Relaxed structures from a DFT study of interstitial Ti at the 90° Shockley partial in Si (Fd-3m)

They can include metastable forms and reference structures, such as a clean host or a free molecule. Learned potentials proposed many of the starting structures, and made any amorphous part.

The defect in the dipole's cell (Si576Ti, net moment 2 μB), relaxed in r2SCAN:
577
Lattice="18.8602 -18.9094 0.0129 21.0645 18.9094 -0.0214 0 0 15.3992" pbc="T T T"
Si 19.638 -16.15 0.018
Si 21.827 -15.349 0.019
Si 15.071 -12.994 0.012
Si 21.736 -12.992 0.013
Si 17.292 -12.202 0.014
Si 23.921 -12.164 0.012
Si 10.555 -9.853 0.013
Si 17.261 -9.838 0.011
Si 23.896 -9.823 0.008
Si 19.485 -9.056 0.01
Si 19.516 -6.697 0.011
Si 26.124 -6.706 0
Si 8.26 -5.882 0.009
Si 15.073 -5.894 0.005
Si 21.742 -5.911 0.008
Si 28.337 -5.944 0.02
Si 21.842 -3.554 0.008
Si 28.383 -3.605 0.027
Si 34.809 -3.64 -0.005
Si 15.171 -3.529 0.004
Si 3.678 -2.757 0.02
Si 17.444 -2.756 0.005
Si 24.076 -2.779 0.001
Si 17.744 -0.408 0.013
Si 1.08 0.396 0.031
Si 19.982 0.398 -0.005
Ti 29.19 1.013 0.004
Si 20.264 2.747 0.006
Si 34.016 2.707 0.008
Si 7.339 2.79 0.001
Si 13.746 2.894 0.017
Si 22.514 3.545 0.005
Si 15.956 3.603 0.007
Si 36.224 3.551 -0.002
Si 16.017 5.938 0.01
Si 22.619 5.903 0.003
Si 29.366 5.898 0.02
Si 18.227 6.708 0.003
Si 24.863 6.679 0.006
Si 31.629 6.658 -0.002
Si 24.894 9.047 0.002
Si 11.642 9.062 -0.009
Si 18.248 9.055 0.006
Si 13.849 9.822 0.025
Si 20.456 9.848 -0.001
Si 27.128 9.831 0.01
Si 20.421 12.204 -0.003
Si 27.103 12.207 -0.001
Si 16.021 12.935 -0.006
Si 22.63 12.995 -0.005
Si 22.535 15.354 -0.006
Si 18.103 16.132 -0.007
Si 3.346 -0.398 0.081
Si 7.629 0.428 0.072
Si 29.353 3.533 0.06
Si 13.826 12.155 0.058
Si 30.598 -2.895 0.16
Si 13.351 0.612 0.263
Si 31.161 -0.684 0.708
Si 11.137 0.616 1.255
Si 33.348 -0.596 1.692
Si 11.721 -3.423 1.805
Si 10.579 2.866 1.76
Si 16.319 -16.146 1.94
Si 18.521 -15.346 1.943
Si 18.42 -12.99 1.938
Si 25.023 -12.96 1.923
Si 13.912 -12.235 1.937
Si 20.627 -12.202 1.936
Si 13.903 -9.848 1.928
Si 20.592 -9.848 1.933
Si 27.186 -9.821 1.907
Si 16.139 -9.054 1.938
Si 22.799 -9.053 1.934
Si 29.404 -9.096 1.928
Si 9.433 -9.038 1.941
Si 29.399 -6.776 1.936
Si 16.171 -6.68 1.941
Si 22.824 -6.707 1.932
Si 9.437 -6.634 1.929
Si 18.417 -5.905 1.937
Si 25.036 -5.932 1.925
Si 11.689 -5.822 1.868
Si 25.12 -3.589 1.927
Si 4.833 -3.533 1.948
Si 18.521 -3.543 1.94
Si 33.747 -2.893 1.935
Si 20.771 -2.753 1.932
Si 27.329 -2.827 1.941
Si 14.059 -2.701 1.908
Si 27.593 -0.497 1.896
Si 21.047 -0.401 1.915
Si 23.314 0.397 1.88
Si 37.712 0.404 1.92
Si 23.617 2.745 1.924
Si 4.074 2.761 1.934
Si 16.97 2.753 1.936
Si 32.766 3.422 1.917
Si 19.197 3.544 1.933
Si 25.905 3.5 1.936
Si 6.226 3.607 1.905
Si 12.713 3.729 1.922
Si 32.745 5.824 1.92
Si 19.299 5.9 1.929
Si 25.984 5.874 1.925
Si 12.735 6.036 1.931
Si 14.95 6.736 1.935
Si 21.523 6.697 1.928
Si 8.342 6.766 1.862
Si 28.267 9.037 1.936
Si 14.954 9.063 1.946
Si 21.556 9.057 1.926
Si 17.153 9.844 1.931
Si 23.781 9.847 1.925
Si 17.118 12.186 1.931
Si 23.755 12.212 1.923
Si 19.309 12.987 1.924
Si 25.979 13.01 1.925
Si 19.211 15.338 1.918
Si 21.396 16.143 1.917
Si 21.082 18.502 1.929
Si 31.595 -6.02 2.025
Si 7.057 -2.705 1.956
Si 14.533 -0.373 2.009
Si 4.478 0.414 2.001
Si 16.751 0.399 1.961
Si 30.466 2.648 2.001
Si 28.243 6.638 1.97
Si 31.577 -3.697 2.099
Si 6.791 -0.339 2.107
Si 29.822 0.289 2.364
Si 11.236 -0.342 3.463
Si 34.263 0.348 3.7
Si 9.468 3.682 3.695
Si 26.088 -9.073 3.84
Si 12.779 -9.028 3.845
Si 12.794 -6.63 3.824
Si 24.075 -2.766 3.847
Si 10.66 -2.648 3.753
Si 24.312 -0.412 3.821
Si 36.571 -0.415 3.791
Si 1.102 0.405 3.85
Si 26.532 0.365 3.779
Si 33.991 2.713 3.828
Si 13.687 2.782 3.828
Si 22.521 3.541 3.849
Si 36.214 3.537 3.837
Si 22.629 5.905 3.848
Si 9.449 6.006 3.764
Si 31.615 6.638 3.85
Si 24.874 6.688 3.847
Si 24.91 9.064 3.846
Si 20.413 12.193 3.849
Si 27.147 12.256 3.845
Si 22.62 12.986 3.846
Si 22.518 15.342 3.842
Si 18.107 16.146 3.841
Si 19.644 -16.146 3.869
Si 21.831 -15.343 3.87
Si 15.068 -13.006 3.858
Si 21.733 -12.993 3.862
Si 17.29 -12.212 3.862
Si 23.925 -12.196 3.858
Si 10.551 -9.868 3.861
Si 23.888 -9.854 3.856
Si 17.263 -9.847 3.859
Si 19.487 -9.062 3.858
Si 19.521 -6.702 3.857
Si 26.089 -6.746 3.851
Si 28.304 -6.039 3.856
Si 15.056 -5.869 3.863
Si 21.744 -5.908 3.856
Si 8.323 -5.802 3.863
Si 28.32 -3.731 3.863
Si 21.849 -3.553 3.852
Si 34.816 -3.612 3.884
Si 15.129 -3.493 3.87
Si 8.311 -3.387 3.854
Si 3.654 -2.765 3.864
Si 17.423 -2.744 3.867
Si 3.334 -0.405 3.872
Si 17.726 -0.396 3.922
Si 13.434 0.425 3.901
Si 19.997 0.395 3.874
Si 20.272 2.747 3.856
Si 27.006 2.689 3.87
Si 7.294 2.892 3.857
Si 29.346 3.393 3.944
Si 15.904 3.551 3.857
Si 29.371 5.803 3.899
Si 15.994 5.902 3.858
Si 18.209 6.685 3.853
Si 11.642 6.771 3.852
Si 18.238 9.035 3.851
Si 11.637 9.091 3.86
Si 13.857 9.81 3.879
Si 20.445 9.837 3.851
Si 27.15 9.864 3.853
Si 13.842 12.132 3.913
Si 16.018 12.954 3.864
Si 30.454 -2.865 4.02
Si 7.703 0.602 4.124
Si 29.881 -0.625 4.579
Si 9.907 0.607 5.124
Si 27.678 -0.614 5.553
Si 10.445 2.85 5.628
Si 11.712 -3.433 5.739
Si 33.42 -0.432 5.723
Si 37.697 0.397 5.712
Si 8.356 6.746 5.715
Si 21.102 18.51 5.747
Si 16.3 -16.153 5.788
Si 18.508 -15.356 5.794
Si 18.413 -12.997 5.791
Si 25.022 -12.946 5.797
Si 13.941 -12.204 5.783
Si 20.622 -12.209 5.789
Si 20.586 -9.853 5.787
Si 13.915 -9.829 5.769
Si 27.193 -9.831 5.761
Si 22.794 -9.062 5.781
Si 29.398 -9.066 5.795
Si 9.432 -9.046 5.786
Si 16.151 -9.047 5.781
Si 16.181 -6.681 5.778
Si 22.814 -6.716 5.782
Si 29.394 -6.744 5.803
Si 9.435 -6.645 5.784
Si 31.598 -6.002 5.84
Si 18.425 -5.907 5.781
Si 25.024 -5.947 5.777
Si 11.682 -5.83 5.762
Si 25.083 -3.613 5.78
Si 4.817 -3.549 5.779
Si 18.534 -3.549 5.779
Si 27.291 -2.9 5.773
Si 20.783 -2.754 5.779
Si 33.7 -2.796 5.785
Si 7.027 -2.708 5.77
Si 14.02 -2.695 5.818
Si 21.071 -0.405 5.788
Si 4.316 0.408 5.824
Si 16.594 0.405 5.847
Si 23.311 0.399 5.767
Si 16.956 2.747 5.785
Si 23.609 2.749 5.775
Si 4.077 2.772 5.784
Si 19.19 3.537 5.777
Si 25.885 3.522 5.772
Si 32.858 3.511 5.784
Si 6.234 3.629 5.801
Si 12.659 3.583 5.755
Si 12.703 5.928 5.763
Si 19.296 5.896 5.777
Si 25.979 5.889 5.773
Si 32.785 5.884 5.773
Si 14.917 6.689 5.784
Si 21.523 6.688 5.773
Si 28.237 6.656 5.793
Si 14.939 9.028 5.798
Si 21.555 9.049 5.773
Si 28.262 9.045 5.778
Si 17.145 9.814 5.777
Si 23.78 9.837 5.771
Si 17.121 12.156 5.773
Si 23.75 12.201 5.768
Si 19.305 12.987 5.772
Si 25.97 12.997 5.767
Si 19.215 15.344 5.767
Si 21.402 16.147 5.768
Si 31.572 -3.677 5.891
Si 6.525 -0.373 5.885
Si 14.27 -0.335 5.947
Si 30.637 2.677 5.877
Si 31.241 0.374 6.177
Si 9.814 -0.373 7.31
Si 10.409 -2.681 7.596
Si 24.447 -0.411 7.645
Si 26.76 0.338 7.557
Si 34.512 0.37 7.617
Si 9.465 3.675 7.588
Si 9.441 5.997 7.642
Si 19.638 -16.149 7.721
Si 21.827 -15.348 7.721
Si 15.071 -12.995 7.714
Si 21.737 -12.991 7.714
Si 17.292 -12.202 7.716
Si 23.922 -12.162 7.713
Si 10.55 -9.862 7.714
Si 17.262 -9.837 7.712
Si 23.898 -9.821 7.709
Si 12.786 -9.05 7.696
Si 19.487 -9.053 7.711
Si 26.105 -9.04 7.686
Si 12.816 -6.665 7.674
Si 19.519 -6.692 7.712
Si 26.125 -6.7 7.702
Si 8.259 -5.882 7.707
Si 15.072 -5.895 7.705
Si 21.747 -5.903 7.709
Si 28.337 -5.933 7.725
Si 28.381 -3.588 7.734
Si 34.807 -3.636 7.684
Si 8.185 -3.509 7.697
Si 15.171 -3.529 7.704
Si 21.852 -3.544 7.71
Si 3.678 -2.756 7.72
Si 17.446 -2.757 7.705
Si 24.086 -2.754 7.703
Si 17.748 -0.408 7.714
Si 36.722 -0.411 7.668
Si 1.078 0.397 7.735
Si 19.989 0.395 7.696
Si 20.265 2.745 7.704
Si 27.024 2.697 7.666
Si 34.014 2.707 7.714
Si 7.339 2.79 7.701
Si 13.745 2.893 7.716
Si 29.332 3.439 7.731
Si 22.516 3.541 7.7
Si 36.223 3.55 7.705
Si 15.955 3.602 7.707
Si 29.363 5.835 7.712
Si 16.017 5.937 7.709
Si 22.621 5.901 7.7
Si 31.61 6.647 7.696
Si 11.645 6.74 7.683
Si 18.227 6.708 7.703
Si 24.864 6.678 7.699
Si 24.894 9.046 7.698
Si 11.641 9.063 7.692
Si 18.249 9.054 7.705
Si 13.849 9.818 7.721
Si 20.456 9.849 7.698
Si 27.128 9.831 7.702
Si 13.828 12.15 7.75
Si 20.421 12.204 7.697
Si 27.103 12.207 7.695
Si 16.02 12.938 7.689
Si 22.629 12.996 7.695
Si 22.534 15.355 7.694
Si 18.103 16.134 7.689
Si 3.345 -0.397 7.783
Si 7.629 0.428 7.772
Si 30.595 -2.859 7.853
Si 13.352 0.611 7.962
Si 31.141 -0.615 8.347
Si 11.137 0.615 8.954
Si 33.333 -0.611 9.376
Si 11.721 -3.423 9.505
Si 10.579 2.866 9.459
Si 16.317 -16.147 9.645
Si 18.519 -15.346 9.646
Si 18.421 -12.989 9.639
Si 25.024 -12.96 9.623
Si 13.897 -12.252 9.637
Si 20.628 -12.199 9.637
Si 13.894 -9.86 9.629
Si 20.597 -9.843 9.633
Si 27.186 -9.82 9.608
Si 16.133 -9.061 9.639
Si 29.402 -9.093 9.629
Si 9.431 -9.038 9.639
Si 22.805 -9.043 9.635
Si 29.396 -6.771 9.638
Si 16.168 -6.685 9.641
Si 22.834 -6.693 9.633
Si 9.436 -6.634 9.628
Si 18.416 -5.907 9.638
Si 25.049 -5.909 9.627
Si 11.688 -5.822 9.568
Si 25.141 -3.557 9.63
Si 4.832 -3.534 9.647
Si 18.522 -3.543 9.642
Si 33.749 -2.901 9.628
Si 20.774 -2.751 9.633
Si 14.059 -2.701 9.608
Si 21.056 -0.4 9.619
Si 27.605 -0.425 9.595
Si 23.329 0.392 9.574
Si 37.698 0.401 9.623
Si 23.621 2.742 9.616
Si 4.075 2.761 9.634
Si 16.971 2.754 9.636
Si 32.731 3.39 9.629
Si 19.198 3.544 9.631
Si 25.909 3.5 9.608
Si 6.227 3.607 9.605
Si 12.713 3.729 9.621
Si 32.722 5.805 9.618
Si 19.3 5.899 9.628
Si 25.987 5.875 9.616
Si 12.735 6.036 9.63
Si 28.244 6.646 9.643
Si 14.951 6.736 9.634
Si 21.524 6.696 9.625
Si 8.342 6.767 9.562
Si 28.264 9.04 9.627
Si 14.954 9.063 9.644
Si 21.557 9.056 9.625
Si 17.153 9.845 9.629
Si 23.782 9.845 9.622
Si 17.117 12.188 9.627
Si 23.755 12.21 9.622
Si 19.308 12.988 9.623
Si 25.978 13.009 9.622
Si 19.208 15.339 9.616
Si 21.393 16.143 9.617
Si 21.073 18.502 9.631
Si 31.596 -6.028 9.712
Si 27.356 -2.782 9.661
Si 7.057 -2.706 9.655
Si 14.533 -0.373 9.709
Si 4.477 0.414 9.702
Si 16.752 0.399 9.66
Si 30.382 2.66 9.715
Si 31.582 -3.709 9.771
Si 6.791 -0.34 9.807
Si 29.804 0.356 9.972
Si 11.236 -0.341 11.162
Si 34.229 0.329 11.402
Si 9.469 3.681 11.394
Si 26.09 -9.067 11.54
Si 12.777 -9.029 11.545
Si 12.794 -6.629 11.523
Si 10.66 -2.647 11.453
Si 24.319 -0.405 11.531
Si 36.551 -0.419 11.496
Si 1.099 0.404 11.549
Si 26.538 0.385 11.504
Si 33.97 2.697 11.535
Si 13.688 2.782 11.527
Si 22.525 3.541 11.543
Si 36.198 3.528 11.539
Si 22.63 5.905 11.546
Si 9.45 6.006 11.463
Si 31.608 6.641 11.549
Si 24.876 6.686 11.542
Si 24.911 9.062 11.544
Si 27.149 9.866 11.547
Si 20.412 12.193 11.548
Si 27.146 12.257 11.543
Si 22.619 12.984 11.545
Si 22.517 15.341 11.541
Si 18.105 16.144 11.541
Si 19.646 -16.146 11.569
Si 21.832 -15.342 11.57
Si 15.06 -13.014 11.557
Si 21.734 -12.991 11.562
Si 17.285 -12.216 11.561
Si 23.927 -12.193 11.557
Si 10.549 -9.867 11.56
Si 17.261 -9.85 11.559
Si 23.891 -9.85 11.556
Si 19.486 -9.062 11.558
Si 19.522 -6.702 11.557
Si 26.095 -6.738 11.551
Si 28.305 -6.023 11.56
Si 15.055 -5.869 11.563
Si 21.747 -5.905 11.557
Si 8.323 -5.801 11.562
Si 28.331 -3.71 11.575
Si 21.854 -3.551 11.554
Si 34.816 -3.617 11.58
Si 15.129 -3.493 11.569
Si 8.311 -3.387 11.553
Si 3.653 -2.767 11.563
Si 24.082 -2.758 11.552
Si 17.422 -2.744 11.566
Si 3.332 -0.406 11.571
Si 17.726 -0.395 11.622
Si 13.434 0.425 11.6
Si 19.997 0.395 11.573
Si 20.275 2.747 11.555
Si 26.984 2.712 11.563
Si 7.295 2.891 11.556
Si 29.3 3.457 11.644
Si 15.905 3.552 11.556
Si 29.354 5.848 11.59
Si 15.994 5.904 11.558
Si 18.21 6.686 11.552
Si 11.643 6.77 11.551
Si 18.238 9.036 11.55
Si 11.638 9.09 11.558
Si 13.857 9.81 11.577
Si 20.446 9.837 11.55
Si 13.841 12.132 11.607
Si 16.019 12.951 11.562
Si 30.485 -2.889 11.699
Si 7.704 0.601 11.823
Si 29.967 -0.627 12.143
Si 9.908 0.607 12.823
Si 27.797 -0.543 13.239
Si 10.446 2.85 13.327
Si 11.712 -3.432 13.438
Si 37.691 0.394 13.41
Si 8.356 6.745 13.413
Si 21.098 18.509 13.445
Si 16.299 -16.154 13.484
Si 18.507 -15.356 13.491
Si 18.413 -12.996 13.488
Si 25.022 -12.946 13.495
Si 13.929 -12.218 13.481
Si 20.623 -12.206 13.488
Si 13.909 -9.838 13.468
Si 20.59 -9.85 13.485
Si 27.193 -9.832 13.459
Si 16.145 -9.053 13.48
Si 22.798 -9.055 13.479
Si 29.399 -9.069 13.492
Si 9.432 -9.042 13.485
Si 16.178 -6.685 13.477
Si 22.824 -6.706 13.482
Si 29.396 -6.747 13.499
Si 9.435 -6.642 13.483
Si 31.601 -6.01 13.54
Si 18.422 -5.91 13.48
Si 25.037 -5.929 13.477
Si 11.683 -5.828 13.461
Si 4.817 -3.55 13.479
Si 18.53 -3.551 13.478
Si 25.116 -3.588 13.479
Si 20.78 -2.756 13.478
Si 27.324 -2.837 13.486
Si 33.708 -2.81 13.492
Si 7.027 -2.708 13.47
Si 14.02 -2.694 13.518
Si 33.421 -0.451 13.459
Si 21.065 -0.407 13.49
Si 4.317 0.407 13.522
Si 16.593 0.407 13.545
Si 23.302 0.404 13.463
Si 16.958 2.749 13.484
Si 30.562 2.666 13.535
Si 4.078 2.771 13.482
Si 23.603 2.754 13.479
Si 19.193 3.538 13.476
Si 25.873 3.529 13.465
Si 32.819 3.476 13.491
Si 6.235 3.628 13.5
Si 12.66 3.583 13.454
Si 12.703 5.928 13.462
Si 19.297 5.897 13.476
Si 25.972 5.895 13.479
Si 32.77 5.862 13.469
Si 14.917 6.693 13.484
Si 21.524 6.688 13.472
Si 28.224 6.678 13.488
Si 14.937 9.032 13.499
Si 21.556 9.049 13.473
Si 28.259 9.062 13.479
Si 17.145 9.814 13.477
Si 23.781 9.835 13.471
Si 17.12 12.156 13.474
Si 23.75 12.2 13.468
Si 19.305 12.986 13.472
Si 25.971 12.995 13.468
Si 19.213 15.343 13.468
Si 21.401 16.146 13.467
Si 31.58 -3.688 13.588
Si 6.526 -0.374 13.583
Si 14.269 -0.334 13.646
Si 31.212 0.349 13.837
Si 9.814 -0.373 15.009
Si 10.409 -2.681 15.296
Si 24.403 -0.436 15.348
Si 26.685 0.343 15.282
Si 34.519 0.376 15.331
Si 9.465 3.675 15.287
Si 9.441 5.997 15.341
Si 12.79 -9.045 15.395
Si 26.104 -9.044 15.384
Si 12.817 -6.662 15.373
Si 8.185 -3.509 15.397
Si 36.726 -0.413 15.372
Si 26.989 2.732 15.38
Si 11.646 6.739 15.382
